Relaxed surfaces of SiAl3In3S8 (C2)

Miller indices refer to the conventional cell with roughly a = 9.7 Å, b = 7.8 Å, c = 11.7 Å, beta = 127.0°. A slab's termination, or an adsorbate's site, needn't be the most stable one. Unless it was free, the lattice is the bulk crystal's, which may come from another functional.

A (110) slab (12 Al, 12 In, 32 S and 4 Si atoms), relaxed in r2SCAN+rVV10 with the first 14 atoms held:
60
Lattice="10.3296 0 0 1.0411 12.4934 0 0 0 25.4372" pbc="T T F"
S 8.994 0.831 11.596
S 4.19 3.933 11.632
S 9.514 7.078 11.596
S 4.71 10.18 11.632
In 1.573 2.504 12.52
In 2.093 8.75 12.52
In 4.113 0.45 12.719
In 4.633 6.697 12.719
In 9.058 4.079 12.887
In 9.579 10.326 12.887
S 1.776 5.472 13.742
S 2.297 11.719 13.742
S 6.552 2.403 13.821
S 7.072 8.649 13.821
In 2.234 8.7 7.529
In 1.575 2.363 7.562
In 6.902 5.359 7.565
S 4.239 3.898 8.198
S 4.696 10.131 8.176
S 9.001 0.876 8.263
S 9.485 7.083 8.276
Al 10.27 0.005 9.907
S 2.094 0.731 9.899
S 5.833 0.848 9.941
Si 7.849 1.539 9.918
Al 5.381 3.046 9.95
S 0.869 4.034 9.879
Al 3.023 4.758 9.881
Al 10.798 6.249 9.914
S 2.614 6.98 9.886
S 6.348 7.104 9.913
Si 8.378 7.832 9.946
Al 5.918 9.374 9.888
S 1.372 10.283 9.879
Al 3.529 10.989 9.878
S 7.572 3.686 9.969
S 8.104 9.924 9.959
Al 0.017 0.012 15.44
Al 7.797 1.537 15.52
S 3.397 2.449 15.453
Si 5.443 3.175 15.49
Al 2.955 4.701 15.494
S 5.143 5.275 15.481
S 8.71 5.578 15.467
Al 0.558 6.277 15.475
Al 8.328 7.801 15.492
S 10.481 8.504 15.502
S 3.932 8.714 15.507
Si 5.945 9.422 15.481
Al 3.51 10.927 15.483
S 5.689 11.543 15.453
S 9.231 11.819 15.486
S 9.971 2.254 15.552
S 7.093 8.707 17.142
S 6.539 2.438 17.157
S 1.679 5.378 17.198
S 2.268 11.754 17.184
In 9.275 4.108 17.845
In 9.808 10.138 17.827
In 1.854 2.009 17.897

A (100) slab (9 Al, 9 In, 24 S and 3 Si atoms), relaxed in r2SCAN+rVV10:
45
Lattice="7.8457 0 0 0 11.6292 0 0 0 24.6261" pbc="T T F"
S 6.602 1.535 7.219
S 1.103 10.152 7.181
S 1.251 4.458 7.336
S 6.7 7.082 7.321
In 4.244 2.758 8.41
Al 0.074 2.884 8.424
In 3.356 11.241 8.39
Al 7.679 11.593 8.377
Si 0.051 5.746 8.494
Al 0.035 8.665 8.455
In 4.309 8.168 8.572
S 1.18 1.327 9.633
S 6.545 10.07 9.627
S 6.726 4.384 9.675
S 1.205 7.139 9.665
S 5.069 1.551 11.119
S 2.731 4.237 11.135
S 5.132 7.213 11.117
S 2.71 10.154 11.078
In 0.069 0.326 12.212
Si 3.874 2.88 12.313
Al 3.895 5.765 12.319
Al 3.921 8.695 12.313
In 7.737 8.695 12.313
Al 3.895 11.624 12.307
In 0.069 5.434 12.414
S 2.731 1.523 13.491
S 5.069 4.21 13.507
S 2.71 7.236 13.549
S 5.132 10.176 13.509
S 6.726 1.376 14.951
S 1.18 4.433 14.993
S 6.545 7.319 14.999
S 1.205 10.25 14.961
Si 0.051 0.014 16.132
In 4.309 9.222 16.054
Al 0.074 2.876 16.202
In 4.244 3.002 16.216
Al 7.679 5.797 16.249
In 3.356 6.149 16.236
Al 0.035 8.724 16.171
S 1.251 1.302 17.29
S 6.7 10.307 17.305
S 6.602 4.225 17.407
S 1.103 7.237 17.445

A (010) slab (9 Al, 9 In, 24 S and 3 Si atoms), relaxed in r2SCAN+rVV10 with the first 15 atoms held:
45
Lattice="9.7566 0 0 2.8477 9.3544 0 0 0 24.6174" pbc="T T F"
S 4.966 1.921 11.093
S 7.638 7.434 11.093
S 1.286 2.89 11.166
S 11.318 6.464 11.166
In 6.302 4.677 12.076
Al 4.878 0 12.271
Al 3.145 2.342 12.349
Si 1.424 4.677 12.336
Al 9.46 7.012 12.349
In 8.134 1.996 12.476
In 4.47 7.358 12.476
S 3.043 0.434 13.524
S 3.162 4.291 13.525
S 9.443 5.063 13.525
S 9.562 8.921 13.524
S 6.205 2.734 7.25
S 6.399 6.62 7.25
S 9.93 1.769 7.355
S 2.675 7.585 7.355
In 4.878 0 8.385
Al 8.042 2.33 8.445
Al 6.302 4.677 8.36
Al 4.562 7.024 8.445
Si 0 0 8.507
In 3.11 2.721 8.619
In 9.494 6.633 8.619
S 8.149 4.257 9.64
S 4.456 5.097 9.64
S 8.005 0.407 9.701
S 4.599 8.948 9.701
S 9.885 1.801 14.975
S 6.164 2.769 15.031
S 6.441 6.585 15.031
S 2.72 7.553 14.975
In 4.878 0 15.992
Si 0 0 16.153
Al 8.055 2.34 16.231
In 3.14 2.838 16.217
In 9.465 6.516 16.217
Al 4.55 7.015 16.231
Al 6.302 4.677 16.263
S 8.029 0.376 17.33
S 4.575 8.978 17.33
S 8.181 4.234 17.411
S 4.423 5.121 17.411
